Relaxed surfaces of WZr11C12 (C2/m)

Miller indices refer to the conventional cell with roughly a = 5.7 Å, b = 9.9 Å, c = 11.5 Å, beta = 109.5°. A slab's termination, or an adsorbate's site, needn't be the most stable one. Unless it was free, the lattice is the bulk crystal's, which may come from another functional.

A (132) slab (48 C, 4 W and 44 Zr atoms), relaxed in RPBE:
96
Lattice="9.9638 0 0 3.3222 13.2828 0 0 0 22.2201" pbc="T T F"
C 4.981 4.998 7.548
C 1.66 1.634 7.564
C 4.982 1.618 7.559
C 8.303 1.634 7.565
Zr 3.323 3.317 7.638
Zr 6.642 3.317 7.64
Zr 9.963 3.315 7.639
C 1.662 4.997 7.553
C 8.304 5.003 7.554
Zr 6.639 6.657 7.649
Zr 9.967 6.655 7.649
C 8.304 8.334 7.551
C 4.89 8.409 7.614
C 11.717 8.41 7.613
C 4.898 11.53 7.611
C 11.709 11.53 7.61
Zr 3.322 6.696 7.665
Zr 6.609 9.967 7.69
Zr 9.997 9.967 7.689
C 8.303 11.611 7.718
Zr 3.323 13.236 7.707
Zr 6.64 13.266 7.676
Zr 9.969 13.266 7.677
W 3.32 9.967 7.895
Zr 1.657 1.65 9.941
Zr 4.982 1.648 9.932
Zr 8.307 1.651 9.942
C 3.321 3.312 9.897
C 6.643 3.311 9.898
C 9.964 3.304 9.906
Zr 1.659 4.986 9.931
Zr 4.98 4.984 9.936
Zr 8.308 4.984 9.929
C 3.321 6.661 9.922
C 6.642 6.659 9.91
C 9.965 6.656 9.912
C 3.321 9.971 9.896
C 6.702 10.026 9.929
C 9.905 10.026 9.929
W 8.304 11.591 9.929
C 6.688 13.222 9.91
C 9.921 13.222 9.91
Zr 5.006 8.297 9.986
Zr 8.303 8.309 9.956
Zr 11.602 8.296 9.986
Zr 4.995 11.644 9.991
Zr 11.613 11.644 9.991
C 3.322 13.272 9.991
Zr 3.298 3.325 12.234
Zr 6.666 3.326 12.234
C 8.303 11.633 12.229
Zr 6.631 13.262 12.229
Zr 9.977 13.261 12.229
W 9.964 0.031 12.291
C 1.602 1.597 12.291
C 8.363 1.597 12.291
C 4.982 1.651 12.324
Zr 9.965 3.313 12.264
C 1.662 4.964 12.31
C 4.983 4.962 12.298
C 8.302 4.966 12.308
Zr 3.324 6.639 12.285
Zr 6.645 6.637 12.29
Zr 9.96 6.639 12.291
C 4.983 8.311 12.323
C 8.303 8.318 12.314
C 11.624 8.311 12.322
Zr 3.321 9.975 12.289
Zr 6.647 9.973 12.28
Zr 9.96 9.972 12.278
C 4.938 11.684 12.31
C 11.668 11.683 12.311
W 4.984 1.655 14.325
C 9.964 0.012 14.502
Zr 1.695 1.655 14.531
Zr 8.27 1.655 14.531
Zr 4.986 11.64 14.544
Zr 11.621 11.64 14.543
Zr 8.303 11.67 14.513
C 3.406 0.092 14.609
C 6.558 0.093 14.61
C 3.414 3.214 14.607
C 6.55 3.213 14.607
Zr 4.982 4.927 14.555
Zr 1.665 4.966 14.571
Zr 8.3 4.967 14.571
Zr 4.981 8.305 14.582
Zr 8.304 8.308 14.581
Zr 11.626 8.305 14.58
C 9.963 3.289 14.669
C 3.323 6.625 14.673
C 6.642 6.626 14.667
C 9.963 6.619 14.666
C 3.322 10.005 14.661
C 6.643 9.988 14.657
C 9.965 9.988 14.655

A (132) slab with H added as an adsorbate (48 C, 1 H, 4 W and 44 Zr atoms), relaxed in RPBE with the first 48 atoms held:
97
Lattice="9.9638 0 0 3.3222 13.2828 0 0 0 22.2201" pbc="T T F"
C 1.66 1.634 6.314
C 4.982 1.618 6.309
C 8.303 1.634 6.315
C 1.662 4.997 6.303
C 4.981 4.998 6.298
C 8.304 5.003 6.304
C 8.304 8.334 6.301
Zr 3.323 3.317 6.388
Zr 6.642 3.317 6.39
Zr 9.963 3.315 6.389
Zr 3.322 6.696 6.415
Zr 6.639 6.657 6.399
Zr 9.967 6.655 6.399
C 4.89 8.409 6.364
C 11.717 8.41 6.363
Zr 6.609 9.967 6.44
Zr 9.997 9.967 6.439
C 4.898 11.53 6.361
C 11.709 11.53 6.36
Zr 6.64 13.266 6.426
Zr 9.969 13.266 6.427
C 8.303 11.611 6.468
Zr 3.323 13.236 6.457
W 3.32 9.967 6.645
C 3.321 3.312 8.647
C 6.643 3.311 8.648
C 3.321 9.971 8.646
Zr 1.657 1.65 8.691
Zr 4.982 1.648 8.682
Zr 8.307 1.651 8.692
C 9.964 3.304 8.656
Zr 1.659 4.986 8.681
Zr 4.98 4.984 8.686
Zr 8.308 4.984 8.679
C 3.321 6.661 8.672
C 6.642 6.659 8.66
C 9.965 6.656 8.662
Zr 5.006 8.297 8.736
Zr 8.303 8.309 8.706
Zr 11.602 8.296 8.736
C 6.702 10.026 8.679
C 9.905 10.026 8.679
Zr 4.995 11.644 8.741
W 8.304 11.591 8.679
Zr 11.613 11.644 8.741
C 6.688 13.222 8.66
C 9.921 13.222 8.66
C 3.322 13.272 8.741
W 9.961 0.029 11.021
C 1.604 1.597 11.036
C 8.358 1.601 11.038
Zr 3.294 3.317 10.983
Zr 6.673 3.315 10.977
Zr 9.959 3.304 11.002
Zr 3.325 6.64 11.046
Zr 6.648 6.636 11.036
Zr 9.956 6.638 11.039
Zr 3.32 9.983 11.033
Zr 6.653 9.982 11.019
Zr 9.956 9.983 11.019
C 8.304 11.632 10.977
Zr 6.631 13.261 10.976
Zr 9.977 13.26 10.975
C 4.98 1.647 11.071
C 1.662 4.966 11.072
C 4.98 4.961 11.059
C 8.301 4.967 11.055
C 4.981 8.309 11.082
C 8.302 8.318 11.06
C 11.627 8.309 11.082
C 4.938 11.683 11.055
C 11.669 11.684 11.058
W 4.981 1.642 13.073
C 9.962 0.014 13.271
Zr 1.688 1.646 13.274
Zr 8.272 1.651 13.277
Zr 1.623 4.93 13.308
Zr 5.01 4.882 13.291
Zr 8.296 4.966 13.315
Zr 5.014 8.343 13.314
Zr 8.303 8.309 13.325
Zr 11.59 8.346 13.317
Zr 4.983 11.647 13.287
Zr 8.302 11.672 13.261
Zr 11.625 11.651 13.289
C 3.405 0.089 13.354
C 6.553 0.093 13.361
C 3.416 3.205 13.353
C 6.557 3.213 13.352
C 9.965 3.288 13.417
C 6.647 6.628 13.413
C 9.956 6.618 13.409
C 3.318 10.015 13.407
C 6.64 9.988 13.405
C 9.961 9.987 13.404
C 3.317 6.624 13.473
H 3.485 6.69 14.588

A (132) slab with H added as an adsorbate (48 C, 1 H, 4 W and 44 Zr atoms), relaxed in RPBE with the first 48 atoms held:
97
Lattice="9.9638 0 0 3.3222 13.2828 0 0 0 22.2201" pbc="T T F"
C 1.66 1.634 6.314
C 4.982 1.618 6.309
C 8.303 1.634 6.315
C 1.662 4.997 6.303
C 4.981 4.998 6.298
C 8.304 5.003 6.304
C 8.304 8.334 6.301
Zr 3.323 3.317 6.388
Zr 6.642 3.317 6.39
Zr 9.963 3.315 6.389
Zr 3.322 6.696 6.415
Zr 6.639 6.657 6.399
Zr 9.967 6.655 6.399
C 4.89 8.409 6.364
C 11.717 8.41 6.363
Zr 6.609 9.967 6.44
Zr 9.997 9.967 6.439
C 4.898 11.53 6.361
C 11.709 11.53 6.36
Zr 6.64 13.266 6.426
Zr 9.969 13.266 6.427
C 8.303 11.611 6.468
Zr 3.323 13.236 6.457
W 3.32 9.967 6.645
C 3.321 3.312 8.647
C 6.643 3.311 8.648
C 3.321 9.971 8.646
Zr 1.657 1.65 8.691
Zr 4.982 1.648 8.682
Zr 8.307 1.651 8.692
C 9.964 3.304 8.656
Zr 1.659 4.986 8.681
Zr 4.98 4.984 8.686
Zr 8.308 4.984 8.679
C 3.321 6.661 8.672
C 6.642 6.659 8.66
C 9.965 6.656 8.662
Zr 5.006 8.297 8.736
Zr 8.303 8.309 8.706
Zr 11.602 8.296 8.736
C 6.702 10.026 8.679
C 9.905 10.026 8.679
Zr 4.995 11.644 8.741
W 8.304 11.591 8.679
Zr 11.613 11.644 8.741
C 6.688 13.222 8.66
C 9.921 13.222 8.66
C 3.322 13.272 8.741
W 9.961 0.033 10.938
C 1.602 1.592 11.042
C 8.364 1.593 11.042
Zr 3.299 3.328 10.978
Zr 6.663 3.329 10.978
Zr 9.964 3.308 11.01
C 4.983 4.958 11.045
Zr 3.323 6.639 11.032
Zr 6.646 6.638 11.038
Zr 9.96 6.639 11.038
Zr 3.321 9.973 11.037
Zr 6.647 9.97 11.026
Zr 9.962 9.972 11.026
C 8.304 11.627 10.976
Zr 6.629 13.256 10.976
Zr 9.979 13.256 10.975
C 4.982 1.648 11.069
C 1.662 4.962 11.057
C 8.301 4.965 11.056
C 4.984 8.307 11.071
C 8.303 8.317 11.062
C 11.624 8.308 11.068
C 4.932 11.687 11.064
C 11.675 11.688 11.066
W 4.982 1.645 13.066
C 3.416 0.091 13.341
C 6.548 0.091 13.347
Zr 1.729 1.665 13.278
Zr 8.236 1.667 13.279
C 6.555 3.209 13.349
Zr 4.982 4.923 13.308
Zr 1.664 4.964 13.317
Zr 8.301 4.965 13.315
Zr 4.98 8.297 13.33
Zr 8.305 8.303 13.334
Zr 11.625 8.298 13.328
Zr 4.995 11.616 13.298
Zr 11.613 11.62 13.298
Zr 8.303 11.662 13.263
C 3.41 3.21 13.351
C 9.963 3.304 13.404
C 3.324 6.62 13.417
C 6.64 6.62 13.412
C 9.964 6.615 13.412
C 3.322 9.98 13.396
C 6.646 9.982 13.414
C 9.96 9.979 13.41
C 3.323 13.236 13.475
H 9.958 0.691 14.355

A (10-2) slab (48 C, 4 W and 44 Zr atoms), relaxed in RPBE:
96
Lattice="9.9622 0 0 0 13.284 0 0 0 22.224" pbc="T T F"
C 3.406 0.093 7.612
C 6.556 0.093 7.612
C 3.412 3.214 7.615
C 6.55 3.214 7.615
C 0 3.288 7.554
C 0 6.619 7.553
C 3.323 6.626 7.554
C 6.639 6.626 7.554
Zr 1.658 8.306 7.641
Zr 4.981 8.307 7.639
Zr 8.304 8.306 7.641
C 0 10.005 7.562
C 3.32 9.989 7.565
C 6.642 9.989 7.565
C 0 0.011 7.718
Zr 1.694 1.655 7.691
Zr 8.268 1.655 7.691
Zr 4.981 4.928 7.666
Zr 1.665 4.965 7.651
Zr 8.298 4.965 7.651
Zr 1.665 11.641 7.678
Zr 8.297 11.641 7.678
Zr 4.981 11.669 7.709
W 4.981 1.653 7.896
W 0 0.032 9.932
C 1.602 1.597 9.931
C 8.36 1.597 9.931
C 4.981 1.651 9.896
C 1.663 4.964 9.912
C 4.981 4.964 9.925
C 8.299 4.964 9.912
Zr 0 6.641 9.934
Zr 3.327 6.637 9.933
Zr 6.635 6.637 9.933
C 1.661 8.312 9.9
C 4.981 8.318 9.907
C 8.301 8.312 9.9
Zr 0 9.977 9.934
Zr 3.324 9.973 9.943
Zr 6.638 9.973 9.943
C 1.617 11.683 9.911
C 8.345 11.683 9.911
Zr 0 3.313 9.958
Zr 3.296 3.325 9.988
Zr 6.666 3.325 9.988
C 4.981 11.634 9.994
Zr 3.308 13.262 9.993
Zr 6.654 13.262 9.993
Zr 1.685 8.298 12.236
Zr 8.277 8.298 12.236
Zr 1.673 11.645 12.231
Zr 8.289 11.645 12.231
C 0 13.273 12.23
Zr 1.657 1.65 12.281
Zr 4.981 1.646 12.29
Zr 8.305 1.65 12.281
C 0 3.305 12.317
C 3.32 3.311 12.324
C 6.642 3.311 12.324
Zr 1.654 4.986 12.291
Zr 4.981 4.982 12.29
Zr 8.308 4.986 12.291
C 0 6.659 12.299
C 3.318 6.659 12.312
C 6.644 6.659 12.312
Zr 4.981 8.31 12.266
C 0 9.972 12.328
C 3.379 10.026 12.293
C 6.583 10.026 12.293
W 4.981 11.591 12.292
C 3.364 13.223 12.313
C 6.599 13.223 12.313
W 0 9.97 14.328
Zr 3.287 9.968 14.533
Zr 6.676 9.968 14.533
C 4.981 11.612 14.506
Zr 0 13.238 14.515
Zr 3.316 13.266 14.546
Zr 6.646 13.266 14.546
Zr 0 3.315 14.585
Zr 3.323 3.316 14.583
Zr 6.64 3.316 14.583
Zr 0 6.695 14.558
Zr 3.317 6.658 14.573
Zr 6.646 6.658 14.573
C 1.569 8.409 14.609
C 8.393 8.409 14.609
C 1.575 11.53 14.612
C 8.387 11.53 14.612
C 1.661 1.634 14.659
C 4.981 1.618 14.662
C 8.301 1.634 14.659
C 1.658 4.997 14.67
C 4.981 5.004 14.671
C 8.304 4.997 14.67
C 4.981 8.335 14.67

A (10-2) slab with H added as an adsorbate (48 C, 1 H, 4 W and 44 Zr atoms), relaxed in RPBE with the first 48 atoms held:
97
Lattice="9.9622 0 0 0 13.284 0 0 0 22.224" pbc="T T F"
C 0 3.288 6.304
C 0 6.619 6.303
C 3.323 6.626 6.304
C 6.639 6.626 6.304
C 0 10.005 6.312
C 3.32 9.989 6.315
C 6.642 9.989 6.315
C 3.406 0.093 6.362
C 6.556 0.093 6.362
Zr 1.694 1.655 6.441
Zr 8.268 1.655 6.441
C 3.412 3.214 6.365
C 6.55 3.214 6.365
Zr 4.981 4.928 6.416
Zr 1.665 4.965 6.401
Zr 8.298 4.965 6.401
Zr 1.658 8.306 6.391
Zr 4.981 8.307 6.389
Zr 8.304 8.306 6.391
Zr 1.665 11.641 6.428
Zr 8.297 11.641 6.428
C 0 0.011 6.468
Zr 4.981 11.669 6.459
W 4.981 1.653 6.646
C 4.981 1.651 8.646
C 1.661 8.312 8.65
C 8.301 8.312 8.65
W 0 0.032 8.682
C 1.602 1.597 8.681
C 8.36 1.597 8.681
Zr 0 3.313 8.708
Zr 3.296 3.325 8.738
Zr 6.666 3.325 8.738
C 1.663 4.964 8.662
C 4.981 4.964 8.675
C 8.299 4.964 8.662
Zr 0 6.641 8.684
Zr 3.327 6.637 8.683
Zr 6.635 6.637 8.683
C 4.981 8.318 8.657
Zr 0 9.977 8.684
Zr 3.324 9.973 8.693
Zr 6.638 9.973 8.693
C 4.981 11.634 8.744
C 1.617 11.683 8.661
C 8.345 11.683 8.661
Zr 3.308 13.262 8.743
Zr 6.654 13.262 8.743
Zr 1.652 1.639 11.02
Zr 4.981 1.64 11.034
Zr 8.311 1.639 11.02
Zr 1.649 4.987 11.036
Zr 8.313 4.987 11.036
C 0 6.658 11.044
Zr 1.68 8.307 10.977
Zr 4.981 8.321 11.012
Zr 8.282 8.307 10.977
C 3.376 10.026 11.037
C 6.586 10.026 11.037
Zr 1.672 11.644 10.977
W 4.981 11.595 11.026
Zr 8.291 11.644 10.977
C 0 13.274 10.98
C 0 3.306 11.063
C 3.321 3.312 11.082
C 6.641 3.312 11.082
Zr 4.981 4.979 11.054
C 3.32 6.658 11.074
C 6.642 6.658 11.074
C 0 9.972 11.072
C 3.363 13.224 11.057
C 6.599 13.224 11.057
W 0 9.975 13.076
Zr 0 3.316 13.326
Zr 3.286 3.279 13.315
Zr 6.676 3.279 13.315
Zr 0 6.695 13.302
Zr 3.277 6.701 13.308
Zr 6.685 6.701 13.308
Zr 3.29 9.976 13.275
Zr 6.672 9.976 13.275
C 4.981 11.613 13.262
Zr 0 13.234 13.261
Zr 3.319 13.258 13.289
Zr 6.643 13.258 13.289
C 1.663 1.638 13.406
C 4.981 1.608 13.407
C 8.299 1.638 13.406
C 1.653 4.999 13.416
C 8.309 4.999 13.416
C 4.981 8.346 13.415
C 1.573 8.406 13.358
C 8.389 8.406 13.358
C 1.571 11.529 13.36
C 8.391 11.529 13.36
C 4.981 5.015 13.462
H 4.981 4.861 14.582

A (10-2) slab with H added as an adsorbate (48 C, 1 H, 4 W and 44 Zr atoms), relaxed in RPBE with the first 48 atoms held:
97
Lattice="9.9622 0 0 0 13.284 0 0 0 22.224" pbc="T T F"
C 0 3.288 6.304
C 0 6.619 6.303
C 3.323 6.626 6.304
C 6.639 6.626 6.304
C 0 10.005 6.312
C 3.32 9.989 6.315
C 6.642 9.989 6.315
C 3.406 0.093 6.362
C 6.556 0.093 6.362
Zr 1.694 1.655 6.441
Zr 8.268 1.655 6.441
C 3.412 3.214 6.365
C 6.55 3.214 6.365
Zr 4.981 4.928 6.416
Zr 1.665 4.965 6.401
Zr 8.298 4.965 6.401
Zr 1.658 8.306 6.391
Zr 4.981 8.307 6.389
Zr 8.304 8.306 6.391
Zr 1.665 11.641 6.428
Zr 8.297 11.641 6.428
C 0 0.011 6.468
Zr 4.981 11.669 6.459
W 4.981 1.653 6.646
C 4.981 1.651 8.646
C 1.661 8.312 8.65
C 8.301 8.312 8.65
W 0 0.032 8.682
C 1.602 1.597 8.681
C 8.36 1.597 8.681
Zr 0 3.313 8.708
Zr 3.296 3.325 8.738
Zr 6.666 3.325 8.738
C 1.663 4.964 8.662
C 4.981 4.964 8.675
C 8.299 4.964 8.662
Zr 0 6.641 8.684
Zr 3.327 6.637 8.683
Zr 6.635 6.637 8.683
C 4.981 8.318 8.657
Zr 0 9.977 8.684
Zr 3.324 9.973 8.693
Zr 6.638 9.973 8.693
C 4.981 11.634 8.744
C 1.617 11.683 8.661
C 8.345 11.683 8.661
Zr 3.308 13.262 8.743
Zr 6.654 13.262 8.743
W 4.981 11.59 10.94
Zr 4.981 1.648 11.038
Zr 1.658 1.651 11.028
Zr 8.304 1.651 11.028
Zr 1.655 4.986 11.04
Zr 4.981 4.983 11.034
Zr 8.307 4.986 11.04
C 0 6.663 11.046
Zr 1.683 8.295 10.979
Zr 4.981 8.317 11.013
Zr 8.279 8.295 10.979
C 3.379 10.031 11.043
C 6.583 10.031 11.043
Zr 1.674 11.651 10.977
Zr 8.288 11.651 10.977
C 0 13.281 10.978
C 0 3.307 11.066
C 3.318 3.314 11.07
C 6.644 3.314 11.07
C 3.318 6.66 11.058
C 6.644 6.66 11.058
C 0 9.975 11.068
C 3.37 13.22 11.066
C 6.592 13.22 11.066
W 0 9.979 13.067
Zr 3.307 0.005 13.299
Zr 6.655 0.005 13.299
Zr 0 3.322 13.338
Zr 3.324 3.324 13.329
Zr 6.639 3.324 13.329
Zr 0 6.699 13.308
Zr 3.318 6.659 13.318
Zr 6.645 6.659 13.318
Zr 3.252 9.958 13.278
Zr 6.71 9.958 13.278
C 1.565 11.532 13.347
C 8.397 11.532 13.347
Zr 0 13.247 13.263
C 1.658 1.642 13.415
C 4.981 1.642 13.397
C 8.304 1.642 13.415
C 1.657 5.003 13.415
C 4.981 5.009 13.416
C 8.305 5.003 13.415
C 4.981 8.321 13.406
C 1.572 8.414 13.351
C 8.391 8.414 13.351
C 4.981 11.67 13.473
H 4.981 10.939 14.359
